Relaxed structures from a DFT study of these cases:
- a 2-atom Pd cluster on bare θ-TaN(0001), ending in Ta
- a single Pd adatom on bare θ-TaN(0001), ending in Ta
- a 3-atom Pd cluster on bare θ-TaN(0001), ending in Ta
- a 4-atom Pd cluster on bare θ-TaN(0001), ending in Ta
- a 5-atom Pd cluster on bare θ-TaN(0001), ending in Ta
- a 6-atom Pd cluster on bare θ-TaN(0001), ending in Ta

They can include metastable forms and reference structures, such as a clean host or a free molecule. Learned potentials proposed many of the starting structures, and made any amorphous part.

A slab (N36PdTa48), relaxed in PBEsol with the first 36 atoms held:
85
Lattice="10.1499 0 0 -5.0749 8.79 0 0 0 27.1" pbc="T T F"
Ta 0 0 2
Ta 5.075 0 2
Ta 2.537 1.465 2
Ta 7.612 1.465 2
Ta 0 2.93 2
Ta 5.075 2.93 2
Ta -2.538 4.395 2
Ta 2.537 4.395 2
Ta 0 5.86 2
Ta 5.075 5.86 2
Ta -2.538 7.325 2
Ta 2.537 7.325 2
N 3.383 0 3.44
N 8.458 0 3.44
N 0.846 1.465 3.44
N 5.921 1.465 3.44
N -1.692 2.93 3.44
N 3.383 2.93 3.44
N 0.846 4.395 3.44
N 5.921 4.395 3.44
N -1.692 5.86 3.44
N 3.383 5.86 3.44
N -4.229 7.325 3.44
N 0.846 7.325 3.44
Ta 0 0 4.88
Ta 5.075 0 4.88
Ta 2.537 1.465 4.88
Ta 7.612 1.465 4.88
Ta 0 2.93 4.88
Ta 5.075 2.93 4.88
Ta -2.538 4.395 4.88
Ta 2.537 4.395 4.88
Ta 0 5.86 4.88
Ta 5.075 5.86 4.88
Ta -2.538 7.325 4.88
Ta 2.537 7.325 4.88
N 3.384 0 6.317
N 8.458 0 6.317
N 0.846 1.465 6.317
N 5.92 1.464 6.317
N 3.382 2.932 6.316
N 8.457 2.928 6.316
N 0.846 4.396 6.317
N 5.921 4.395 6.317
N -1.691 5.86 6.317
N 3.383 5.861 6.317
N -4.228 7.325 6.316
N 0.846 7.325 6.32
Ta 0.002 -0.001 7.755
Ta 5.075 0 7.76
Ta 2.537 1.467 7.755
Ta 7.611 1.462 7.758
Ta -0.002 2.929 7.755
Ta 5.073 2.932 7.755
Ta 2.536 4.398 7.758
Ta 7.612 4.393 7.755
Ta 0 5.86 7.76
Ta 5.077 5.861 7.755
Ta -2.534 7.325 7.758
Ta 2.537 7.325 7.76
N 3.377 0.008 9.163
N 8.468 0.002 9.163
N 0.845 1.465 9.158
N 5.917 1.474 9.163
N 3.377 2.94 9.167
N 8.452 2.92 9.166
N 0.842 4.386 9.163
N 5.921 4.395 9.158
N -1.698 5.852 9.163
N 3.393 5.858 9.163
N -4.218 7.325 9.166
N 0.846 7.326 9.186
Ta 0.01 -0.001 10.613
Ta 5.058 0.03 10.629
Ta 2.533 1.474 10.613
Ta 7.613 1.466 10.622
Ta -0.006 2.922 10.613
Ta 5.069 2.938 10.613
Ta 2.537 4.395 10.622
Ta 7.608 4.386 10.613
Ta -0.017 5.831 10.628
Ta 5.085 5.861 10.613
Ta -2.538 7.325 10.622
Ta 2.571 7.325 10.628
Pd 0.846 7.322 12.563

A slab (N36PdTa48, net moment 6.6 μB), relaxed in r2SCAN+rVV10 with the first 36 atoms held:
85
Lattice="10.1499 0 0 -5.0749 8.79 0 0 0 27.1" pbc="T T F"
Ta 0 0 2
Ta 5.075 0 2
Ta 2.537 1.465 2
Ta 7.612 1.465 2
Ta 0 2.93 2
Ta 5.075 2.93 2
Ta -2.538 4.395 2
Ta 2.537 4.395 2
Ta 0 5.86 2
Ta 5.075 5.86 2
Ta -2.538 7.325 2
Ta 2.537 7.325 2
N 3.383 0 3.44
N 8.458 0 3.44
N 0.846 1.465 3.44
N 5.921 1.465 3.44
N -1.692 2.93 3.44
N 3.383 2.93 3.44
N 0.846 4.395 3.44
N 5.921 4.395 3.44
N -1.692 5.86 3.44
N 3.383 5.86 3.44
N -4.229 7.325 3.44
N 0.846 7.325 3.44
Ta 0 0 4.88
Ta 5.075 0 4.88
Ta 2.537 1.465 4.88
Ta 7.612 1.465 4.88
Ta 0 2.93 4.88
Ta 5.075 2.93 4.88
Ta -2.538 4.395 4.88
Ta 2.537 4.395 4.88
Ta 0 5.86 4.88
Ta 5.075 5.86 4.88
Ta -2.538 7.325 4.88
Ta 2.537 7.325 4.88
N 3.384 0 6.323
N 8.458 -0.001 6.323
N 0.846 1.465 6.323
N 5.92 1.464 6.323
N 3.382 2.932 6.321
N 8.457 2.929 6.321
N 0.845 4.396 6.323
N 5.92 4.395 6.323
N -1.691 5.86 6.323
N 3.383 5.861 6.323
N -4.228 7.325 6.321
N 0.846 7.325 6.326
Ta 0.002 -0.001 7.767
Ta 5.075 0 7.772
Ta 2.537 1.467 7.767
Ta 7.611 1.462 7.769
Ta -0.002 2.929 7.767
Ta 5.073 2.931 7.767
Ta 2.536 4.398 7.769
Ta 7.612 4.393 7.767
Ta 0 5.86 7.772
Ta 5.077 5.861 7.767
Ta -2.534 7.325 7.769
Ta 2.537 7.325 7.772
N 3.377 0.008 9.178
N 8.468 0.001 9.178
N 0.846 1.465 9.175
N 5.917 1.474 9.178
N 3.378 2.939 9.182
N 8.453 2.921 9.182
N 0.842 4.386 9.178
N 5.92 4.395 9.175
N -1.698 5.852 9.178
N 3.393 5.859 9.178
N -4.219 7.325 9.182
N 0.846 7.325 9.206
Ta 2.534 1.474 10.641
Ta 7.612 1.465 10.649
Ta -0.007 2.922 10.641
Ta 5.068 2.938 10.641
Ta 2.537 4.395 10.649
Ta 7.609 4.386 10.641
Ta 5.085 5.862 10.641
Ta -2.538 7.325 10.649
Ta -5.065 8.788 10.641
Ta 5.058 0.029 10.66
Ta -0.017 5.831 10.66
Ta 2.571 7.325 10.66
Pd 0.846 7.324 12.606

A slab (N36PdTa48), relaxed in RPBE with the first 36 atoms held:
85
Lattice="10.1499 0 0 -5.0749 8.79 0 0 0 27.1" pbc="T T F"
Ta 0 0 2
Ta 5.075 0 2
Ta 2.537 1.465 2
Ta 7.612 1.465 2
Ta 0 2.93 2
Ta 5.075 2.93 2
Ta -2.538 4.395 2
Ta 2.537 4.395 2
Ta 0 5.86 2
Ta 5.075 5.86 2
Ta -2.538 7.325 2
Ta 2.537 7.325 2
N 3.383 0 3.44
N 8.458 0 3.44
N 0.846 1.465 3.44
N 5.921 1.465 3.44
N -1.692 2.93 3.44
N 3.383 2.93 3.44
N 0.846 4.395 3.44
N 5.921 4.395 3.44
N -1.692 5.86 3.44
N 3.383 5.86 3.44
N -4.229 7.325 3.44
N 0.846 7.325 3.44
Ta 0 0 4.88
Ta 5.075 0 4.88
Ta 2.537 1.465 4.88
Ta 7.612 1.465 4.88
Ta 0 2.93 4.88
Ta 5.075 2.93 4.88
Ta -2.538 4.395 4.88
Ta 2.537 4.395 4.88
Ta 0 5.86 4.88
Ta 5.075 5.86 4.88
Ta -2.538 7.325 4.88
Ta 2.537 7.325 4.88
N 3.384 0 6.346
N 8.458 -0.001 6.346
N 0.846 1.465 6.345
N 5.92 1.464 6.346
N 3.382 2.931 6.344
N 8.457 2.929 6.344
N 0.845 4.396 6.346
N 5.921 4.395 6.345
N -1.691 5.86 6.346
N 3.383 5.861 6.346
N -4.228 7.325 6.344
N 0.846 7.325 6.349
Ta 0.002 -0.001 7.81
Ta 5.075 0 7.816
Ta 2.537 1.467 7.81
Ta 7.611 1.462 7.813
Ta -0.002 2.929 7.81
Ta 5.073 2.931 7.81
Ta 2.536 4.398 7.813
Ta 7.612 4.393 7.81
Ta 0 5.86 7.816
Ta 5.077 5.861 7.81
Ta -2.534 7.325 7.813
Ta 2.537 7.325 7.816
N 3.377 0.007 9.246
N 8.468 0.002 9.247
N 0.846 1.465 9.241
N 5.917 1.474 9.246
N 3.378 2.94 9.25
N 8.452 2.92 9.25
N 0.842 4.386 9.246
N 5.92 4.395 9.241
N -1.698 5.852 9.246
N 3.393 5.859 9.247
N -4.218 7.325 9.25
N 0.846 7.325 9.271
Ta 0.01 0 10.725
Ta 5.058 0.028 10.745
Ta 2.532 1.474 10.725
Ta 7.613 1.467 10.734
Ta -0.005 2.921 10.725
Ta 5.07 2.939 10.725
Ta 2.538 4.393 10.734
Ta 7.607 4.386 10.725
Ta -0.017 5.832 10.745
Ta 5.085 5.86 10.725
Ta -2.54 7.325 10.734
Ta 2.57 7.325 10.746
Pd 0.845 7.326 12.757

A slab (N36Pd2Ta48), relaxed in PBEsol with the first 36 atoms held:
86
Lattice="10.1499 0 0 -5.0749 8.79 0 0 0 27.1" pbc="T T F"
Ta 0 0 2
Ta 5.075 0 2
Ta 2.537 1.465 2
Ta 7.612 1.465 2
Ta 0 2.93 2
Ta 5.075 2.93 2
Ta -2.538 4.395 2
Ta 2.537 4.395 2
Ta 0 5.86 2
Ta 5.075 5.86 2
Ta -2.538 7.325 2
Ta 2.537 7.325 2
N 3.383 0 3.44
N 8.458 0 3.44
N 0.846 1.465 3.44
N 5.921 1.465 3.44
N -1.692 2.93 3.44
N 3.383 2.93 3.44
N 0.846 4.395 3.44
N 5.921 4.395 3.44
N -1.692 5.86 3.44
N 3.383 5.86 3.44
N -4.229 7.325 3.44
N 0.846 7.325 3.44
Ta 0 0 4.88
Ta 5.075 0 4.88
Ta 2.537 1.465 4.88
Ta 7.612 1.465 4.88
Ta 0 2.93 4.88
Ta 5.075 2.93 4.88
Ta -2.538 4.395 4.88
Ta 2.537 4.395 4.88
Ta 0 5.86 4.88
Ta 5.075 5.86 4.88
Ta -2.538 7.325 4.88
Ta 2.537 7.325 4.88
N 3.385 0 6.317
N 8.458 0 6.32
N 0.846 1.464 6.32
N 5.922 1.465 6.316
N -1.692 2.93 6.316
N 3.382 2.929 6.317
N 0.845 4.393 6.316
N 5.92 4.396 6.316
N -1.692 5.861 6.316
N 3.382 5.859 6.317
N -4.23 7.326 6.317
N 0.846 7.325 6.317
Ta 0 0 7.761
Ta 5.079 0.001 7.757
Ta 2.539 1.464 7.758
Ta 7.615 1.465 7.759
Ta -0.002 2.928 7.759
Ta 5.075 2.931 7.753
Ta -2.54 4.398 7.752
Ta 2.534 4.391 7.757
Ta -0.001 5.86 7.753
Ta 5.072 5.861 7.755
Ta -2.537 7.328 7.755
Ta 2.537 7.323 7.759
N 0.855 1.465 9.184
N 5.923 1.471 9.162
N -1.702 2.946 9.159
N 3.392 2.931 9.159
N 0.838 4.396 9.162
N 5.916 4.403 9.16
N 3.377 5.841 9.165
N -1.697 5.868 9.16
N -4.223 7.314 9.161
N 0.84 7.318 9.159
N -1.673 8.785 9.165
N 3.379 8.782 9.184
Ta 5.088 0.002 10.625
Ta 2.574 1.46 10.628
Ta 7.589 1.496 10.631
Ta 5.077 2.937 10.609
Ta -0.015 2.967 10.631
Ta 2.528 4.384 10.624
Ta 7.603 4.409 10.609
Ta 5.066 5.847 10.617
Ta -0.009 5.861 10.609
Ta -2.524 7.325 10.617
Ta 2.522 7.29 10.628
Ta -5.056 8.756 10.629
Pd 8.431 0.027 12.579
Pd 0.837 1.504 12.579

A slab (N36Pd2Ta48, net moment 5.5 μB), relaxed in r2SCAN+rVV10 with the first 36 atoms held:
86
Lattice="10.1499 0 0 -5.0749 8.79 0 0 0 27.1" pbc="T T F"
Ta 0 0 2
Ta 5.075 0 2
Ta 2.537 1.465 2
Ta 7.612 1.465 2
Ta 0 2.93 2
Ta 5.075 2.93 2
Ta -2.538 4.395 2
Ta 2.537 4.395 2
Ta 0 5.86 2
Ta 5.075 5.86 2
Ta -2.538 7.325 2
Ta 2.537 7.325 2
N 3.383 0 3.44
N 8.458 0 3.44
N 0.846 1.465 3.44
N 5.921 1.465 3.44
N -1.692 2.93 3.44
N 3.383 2.93 3.44
N 0.846 4.395 3.44
N 5.921 4.395 3.44
N -1.692 5.86 3.44
N 3.383 5.86 3.44
N -4.229 7.325 3.44
N 0.846 7.325 3.44
Ta 0 0 4.88
Ta 5.075 0 4.88
Ta 2.537 1.465 4.88
Ta 7.612 1.465 4.88
Ta 0 2.93 4.88
Ta 5.075 2.93 4.88
Ta -2.538 4.395 4.88
Ta 2.537 4.395 4.88
Ta 0 5.86 4.88
Ta 5.075 5.86 4.88
Ta -2.538 7.325 4.88
Ta 2.537 7.325 4.88
N 3.385 0.001 6.322
N 8.459 0 6.326
N 0.846 1.464 6.326
N 5.922 1.465 6.321
N -1.692 2.93 6.322
N 3.382 2.93 6.323
N 0.845 4.394 6.321
N 5.92 4.396 6.321
N -1.692 5.862 6.321
N 3.382 5.859 6.322
N -4.23 7.326 6.323
N 0.846 7.325 6.323
Ta -0.001 0.001 7.775
Ta 5.079 0.001 7.768
Ta 2.539 1.464 7.77
Ta 7.615 1.465 7.771
Ta -0.002 2.927 7.771
Ta 5.075 2.931 7.764
Ta -2.54 4.398 7.764
Ta 2.534 4.391 7.768
Ta -0.001 5.86 7.764
Ta 5.072 5.861 7.767
Ta -2.537 7.328 7.767
Ta 2.537 7.323 7.77
N 0.855 1.464 9.203
N 5.923 1.472 9.178
N -1.701 2.946 9.175
N 3.392 2.93 9.175
N 0.838 4.396 9.178
N 5.915 4.403 9.176
N 3.377 5.842 9.181
N -1.696 5.868 9.176
N -4.224 7.315 9.177
N 0.842 7.318 9.174
N -1.673 8.786 9.181
N 3.379 8.782 9.203
Ta 5.078 2.938 10.637
Ta -2.547 4.412 10.638
Ta 5.065 5.849 10.645
Ta -0.009 5.861 10.637
Ta -2.523 7.328 10.645
Ta 5.089 0.003 10.652
Ta 2.577 1.458 10.656
Ta 7.586 1.496 10.66
Ta -0.014 2.969 10.66
Ta 2.527 4.384 10.652
Ta 2.524 7.287 10.656
Ta -5.054 8.753 10.662
Pd 8.421 0.028 12.621
Pd 0.841 1.512 12.621

A slab (N36Pd2Ta48), relaxed in RPBE with the first 36 atoms held:
86
Lattice="10.1499 0 0 -5.0749 8.79 0 0 0 27.1" pbc="T T F"
Ta 0 0 2
Ta 5.075 0 2
Ta 2.537 1.465 2
Ta 7.612 1.465 2
Ta 0 2.93 2
Ta 5.075 2.93 2
Ta -2.538 4.395 2
Ta 2.537 4.395 2
Ta 0 5.86 2
Ta 5.075 5.86 2
Ta -2.538 7.325 2
Ta 2.537 7.325 2
N 3.383 0 3.44
N 8.458 0 3.44
N 0.846 1.465 3.44
N 5.921 1.465 3.44
N -1.692 2.93 3.44
N 3.383 2.93 3.44
N 0.846 4.395 3.44
N 5.921 4.395 3.44
N -1.692 5.86 3.44
N 3.383 5.86 3.44
N -4.229 7.325 3.44
N 0.846 7.325 3.44
Ta 0 0 4.88
Ta 5.075 0 4.88
Ta 2.537 1.465 4.88
Ta 7.612 1.465 4.88
Ta 0 2.93 4.88
Ta 5.075 2.93 4.88
Ta -2.538 4.395 4.88
Ta 2.537 4.395 4.88
Ta 0 5.86 4.88
Ta 5.075 5.86 4.88
Ta -2.538 7.325 4.88
Ta 2.537 7.325 4.88
N 3.385 0.001 6.344
N 8.459 0 6.349
N 0.845 1.464 6.349
N 5.922 1.465 6.344
N -1.692 2.93 6.345
N 3.382 2.929 6.345
N 0.845 4.393 6.344
N 5.92 4.396 6.344
N -1.692 5.861 6.344
N 3.382 5.859 6.344
N -4.23 7.327 6.346
N 0.847 7.325 6.345
Ta -0.001 0.001 7.822
Ta 5.079 0 7.811
Ta 2.539 1.464 7.814
Ta 7.615 1.465 7.815
Ta -0.002 2.928 7.815
Ta 5.076 2.931 7.807
Ta -2.54 4.398 7.806
Ta 2.535 4.391 7.811
Ta -0.001 5.86 7.807
Ta 5.072 5.861 7.81
Ta -2.537 7.328 7.81
Ta 2.538 7.323 7.814
N 5.924 1.471 9.246
N -1.701 2.945 9.243
N 3.392 2.93 9.241
N 0.839 4.395 9.246
N 5.916 4.403 9.242
N 3.377 5.842 9.248
N -1.697 5.868 9.242
N -4.224 7.316 9.248
N 0.841 7.318 9.241
N -1.673 8.786 9.248
N 0.855 1.465 9.27
N 3.379 8.783 9.27
Ta 5.089 0.002 10.736
Ta 2.576 1.46 10.739
Ta 7.589 1.494 10.746
Ta 5.079 2.938 10.72
Ta -0.014 2.965 10.746
Ta -2.546 4.41 10.72
Ta 2.528 4.384 10.736
Ta 5.067 5.848 10.729
Ta -0.009 5.861 10.72
Ta -2.523 7.326 10.729
Ta 2.522 7.288 10.738
Ta -5.058 8.76 10.757
Pd 8.396 0.013 12.772
Pd 0.866 1.526 12.772

A slab (N36Pd3Ta48), relaxed in PBEsol with the first 36 atoms held:
87
Lattice="10.1499 0 0 -5.0749 8.79 0 0 0 27.1" pbc="T T F"
Ta 0 0 2
Ta 5.075 0 2
Ta 2.537 1.465 2
Ta 7.612 1.465 2
Ta 0 2.93 2
Ta 5.075 2.93 2
Ta -2.538 4.395 2
Ta 2.537 4.395 2
Ta 0 5.86 2
Ta 5.075 5.86 2
Ta -2.538 7.325 2
Ta 2.537 7.325 2
N 3.383 0 3.44
N 8.458 0 3.44
N 0.846 1.465 3.44
N 5.921 1.465 3.44
N -1.692 2.93 3.44
N 3.383 2.93 3.44
N 0.846 4.395 3.44
N 5.921 4.395 3.44
N -1.692 5.86 3.44
N 3.383 5.86 3.44
N -4.229 7.325 3.44
N 0.846 7.325 3.44
Ta 0 0 4.88
Ta 5.075 0 4.88
Ta 2.537 1.465 4.88
Ta 7.612 1.465 4.88
Ta 0 2.93 4.88
Ta 5.075 2.93 4.88
Ta -2.538 4.395 4.88
Ta 2.537 4.395 4.88
Ta 0 5.86 4.88
Ta 5.075 5.86 4.88
Ta -2.538 7.325 4.88
Ta 2.537 7.325 4.88
N 8.458 0.001 6.32
N 0.844 1.466 6.316
N 5.92 1.463 6.316
N -1.692 2.93 6.32
N 3.384 2.93 6.315
N 0.845 4.394 6.316
N 5.92 4.397 6.316
N -1.692 5.86 6.32
N 3.385 5.861 6.316
N -4.229 7.327 6.317
N 0.845 7.324 6.317
N -1.69 8.789 6.317
Ta 2.539 1.465 7.75
Ta 2.54 4.395 7.75
Ta -0.002 0.004 7.758
Ta 7.611 1.464 7.759
Ta -0.002 2.93 7.76
Ta 5.076 2.93 7.752
Ta -2.539 4.396 7.759
Ta -0.001 5.856 7.758
Ta 5.076 5.864 7.758
Ta -2.537 7.325 7.757
Ta 2.538 7.325 7.757
Ta 0.001 8.786 7.758
N 3.389 0.007 9.161
N 0.859 1.473 9.159
N 5.902 1.458 9.164
N 3.391 2.93 9.153
N 8.446 2.931 9.181
N 0.859 4.386 9.159
N 5.902 4.402 9.164
N -1.697 5.867 9.178
N 3.388 5.854 9.161
N -4.23 7.337 9.163
N 0.845 7.314 9.163
N 3.378 8.784 9.178
Ta 0.035 0.011 10.633
Ta 2.549 1.469 10.604
Ta 7.566 1.463 10.627
Ta 0.043 2.93 10.641
Ta 5.059 2.93 10.609
Ta 2.549 4.391 10.604
Ta 7.566 4.398 10.628
Ta 0.036 5.849 10.634
Ta 5.067 5.88 10.629
Ta 2.53 7.3 10.629
Ta -2.545 7.351 10.629
Ta -0.007 8.771 10.629
Pd 8.508 0.036 12.582
Pd -1.647 2.932 12.612
Pd -1.641 5.827 12.581

A slab (N36Pd3Ta48), relaxed in PBEsol with the first 36 atoms held:
87
Lattice="10.1499 0 0 -5.0749 8.79 0 0 0 27.1" pbc="T T F"
Ta 0 0 2
Ta 5.075 0 2
Ta 2.537 1.465 2
Ta 7.612 1.465 2
Ta 0 2.93 2
Ta 5.075 2.93 2
Ta -2.538 4.395 2
Ta 2.537 4.395 2
Ta 0 5.86 2
Ta 5.075 5.86 2
Ta -2.538 7.325 2
Ta 2.537 7.325 2
N 3.383 0 3.44
N 8.458 0 3.44
N 0.846 1.465 3.44
N 5.921 1.465 3.44
N -1.692 2.93 3.44
N 3.383 2.93 3.44
N 0.846 4.395 3.44
N 5.921 4.395 3.44
N -1.692 5.86 3.44
N 3.383 5.86 3.44
N -4.229 7.325 3.44
N 0.846 7.325 3.44
Ta 0 0 4.88
Ta 5.075 0 4.88
Ta 2.537 1.465 4.88
Ta 7.612 1.465 4.88
Ta 0 2.93 4.88
Ta 5.075 2.93 4.88
Ta -2.538 4.395 4.88
Ta 2.537 4.395 4.88
Ta 0 5.86 4.88
Ta 5.075 5.86 4.88
Ta -2.538 7.325 4.88
Ta 2.537 7.325 4.88
N 3.385 0 6.316
N 8.458 0 6.32
N 0.847 1.465 6.316
N 5.921 1.465 6.32
N 3.383 2.931 6.316
N 8.457 2.929 6.315
N 0.845 4.395 6.316
N 5.92 4.396 6.316
N -1.692 5.859 6.316
N 3.382 5.862 6.316
N -4.228 7.325 6.316
N 0.846 7.325 6.32
Ta 0.003 0 7.756
Ta 5.077 0 7.76
Ta 2.54 1.466 7.754
Ta 7.611 1.463 7.76
Ta -0.001 2.928 7.754
Ta 5.073 2.933 7.756
Ta 2.535 4.397 7.754
Ta 7.61 4.393 7.754
Ta -0.002 5.857 7.756
Ta 5.074 5.863 7.754
Ta -2.535 7.324 7.754
Ta 2.536 7.327 7.76
N 3.378 0.001 9.159
N 8.475 0 9.181
N 0.862 1.468 9.159
N 5.912 1.48 9.181
N -1.689 2.934 9.159
N 3.373 2.943 9.159
N 0.84 4.38 9.159
N 5.915 4.41 9.159
N -1.702 5.848 9.159
N 3.386 5.856 9.159
N -4.213 7.322 9.159
N 0.837 7.311 9.181
Ta 0.044 0 10.624
Ta 5.024 0.001 10.632
Ta 2.544 1.474 10.618
Ta 7.638 1.51 10.631
Ta 0.004 2.92 10.619
Ta 5.053 2.969 10.624
Ta 2.526 4.396 10.618
Ta 7.601 4.394 10.619
Ta -0.022 5.822 10.624
Ta 5.08 5.87 10.618
Ta -2.531 7.316 10.618
Ta 2.563 7.282 10.632
Pd 8.457 0.002 12.593
Pd 5.923 1.465 12.593
Pd 0.848 7.33 12.593

A slab (N36Pd3Ta48, net moment 4 μB), relaxed in r2SCAN+rVV10 with the first 36 atoms held:
87
Lattice="10.1499 0 0 -5.0749 8.79 0 0 0 27.1" pbc="T T F"
Ta 0 0 2
Ta 5.075 0 2
Ta 2.537 1.465 2
Ta 7.612 1.465 2
Ta 0 2.93 2
Ta 5.075 2.93 2
Ta -2.538 4.395 2
Ta 2.537 4.395 2
Ta 0 5.86 2
Ta 5.075 5.86 2
Ta -2.538 7.325 2
Ta 2.537 7.325 2
N 3.383 0 3.44
N 8.458 0 3.44
N 0.846 1.465 3.44
N 5.921 1.465 3.44
N -1.692 2.93 3.44
N 3.383 2.93 3.44
N 0.846 4.395 3.44
N 5.921 4.395 3.44
N -1.692 5.86 3.44
N 3.383 5.86 3.44
N -4.229 7.325 3.44
N 0.846 7.325 3.44
Ta 0 0 4.88
Ta 5.075 0 4.88
Ta 2.537 1.465 4.88
Ta 7.612 1.465 4.88
Ta 0 2.93 4.88
Ta 5.075 2.93 4.88
Ta -2.538 4.395 4.88
Ta 2.537 4.395 4.88
Ta 0 5.86 4.88
Ta 5.075 5.86 4.88
Ta -2.538 7.325 4.88
Ta 2.537 7.325 4.88
N 8.458 0.001 6.326
N 0.845 1.466 6.321
N 5.921 1.463 6.322
N 3.384 2.93 6.32
N 8.457 2.93 6.326
N 0.845 4.394 6.321
N 5.921 4.397 6.322
N -1.692 5.86 6.326
N 3.385 5.861 6.321
N -4.23 7.327 6.322
N 0.845 7.323 6.322
N -1.69 8.789 6.321
Ta -0.002 0.004 7.77
Ta 2.54 1.465 7.76
Ta 7.611 1.464 7.772
Ta -0.003 2.93 7.772
Ta 5.076 2.93 7.763
Ta -2.539 4.396 7.772
Ta 2.54 4.395 7.76
Ta -0.002 5.856 7.77
Ta 5.076 5.864 7.769
Ta -2.537 7.325 7.769
Ta 2.537 7.325 7.769
Ta 0.001 8.786 7.769
N 3.388 0.006 9.177
N 0.86 1.473 9.174
N 5.903 1.458 9.179
N 3.391 2.93 9.169
N 8.446 2.93 9.2
N 0.86 4.386 9.174
N 5.903 4.402 9.179
N -1.697 5.866 9.196
N 3.388 5.854 9.177
N -4.23 7.337 9.178
N 0.845 7.313 9.178
N 3.378 8.784 9.196
Ta 2.551 1.469 10.631
Ta 5.058 2.93 10.635
Ta 2.551 4.391 10.631
Ta 0.037 0.011 10.661
Ta 7.562 1.462 10.658
Ta 0.045 2.93 10.668
Ta 7.562 4.398 10.658
Ta 0.037 5.849 10.661
Ta 5.068 5.882 10.656
Ta 2.528 7.299 10.656
Ta -2.546 7.351 10.656
Ta -0.008 8.768 10.656
Pd 8.516 0.028 12.622
Pd -1.634 5.833 12.622
Pd -1.635 2.93 12.654

A slab (N36Pd3Ta48), relaxed in RPBE with the first 36 atoms held:
87
Lattice="10.1499 0 0 -5.0749 8.79 0 0 0 27.1" pbc="T T F"
Ta 0 0 2
Ta 5.075 0 2
Ta 2.537 1.465 2
Ta 7.612 1.465 2
Ta 0 2.93 2
Ta 5.075 2.93 2
Ta -2.538 4.395 2
Ta 2.537 4.395 2
Ta 0 5.86 2
Ta 5.075 5.86 2
Ta -2.538 7.325 2
Ta 2.537 7.325 2
N 3.383 0 3.44
N 8.458 0 3.44
N 0.846 1.465 3.44
N 5.921 1.465 3.44
N -1.692 2.93 3.44
N 3.383 2.93 3.44
N 0.846 4.395 3.44
N 5.921 4.395 3.44
N -1.692 5.86 3.44
N 3.383 5.86 3.44
N -4.229 7.325 3.44
N 0.846 7.325 3.44
Ta 0 0 4.88
Ta 5.075 0 4.88
Ta 2.537 1.465 4.88
Ta 7.612 1.465 4.88
Ta 0 2.93 4.88
Ta 5.075 2.93 4.88
Ta -2.538 4.395 4.88
Ta 2.537 4.395 4.88
Ta 0 5.86 4.88
Ta 5.075 5.86 4.88
Ta -2.538 7.325 4.88
Ta 2.537 7.325 4.88
N 8.458 0.001 6.349
N 0.845 1.466 6.344
N 5.921 1.463 6.345
N 3.384 2.93 6.343
N 8.457 2.93 6.349
N 0.845 4.394 6.344
N 5.921 4.397 6.345
N -1.692 5.859 6.349
N 3.384 5.861 6.344
N -4.23 7.327 6.345
N 0.845 7.323 6.345
N -1.691 8.789 6.344
Ta -0.002 0.004 7.814
Ta 2.539 1.465 7.803
Ta 7.611 1.464 7.819
Ta -0.002 2.93 7.816
Ta 5.077 2.93 7.807
Ta -2.538 4.396 7.819
Ta 2.539 4.395 7.803
Ta -0.002 5.856 7.814
Ta 5.075 5.864 7.811
Ta -2.538 7.325 7.811
Ta 2.537 7.325 7.811
Ta 0.001 8.786 7.811
N 3.388 0.007 9.243
N 0.858 1.473 9.243
N 5.904 1.458 9.25
N 3.391 2.93 9.236
N 0.858 4.387 9.243
N 5.904 4.402 9.25
N 3.388 5.853 9.243
N -4.231 7.336 9.245
N 0.843 7.314 9.245
N 8.448 2.93 9.269
N -1.697 5.867 9.262
N 3.378 8.783 9.262
Ta 0.032 0.009 10.747
Ta 2.549 1.47 10.713
Ta 5.06 2.93 10.719
Ta 2.549 4.39 10.713
Ta 0.032 5.851 10.747
Ta 5.067 5.878 10.739
Ta 2.527 7.297 10.736
Ta -2.548 7.353 10.736
Ta -0.008 8.772 10.739
Ta 7.571 1.459 10.751
Ta 0.039 2.93 10.755
Ta 7.571 4.401 10.751
Pd -1.638 2.931 12.806
Pd -1.637 5.873 12.77
Pd 3.438 8.778 12.77
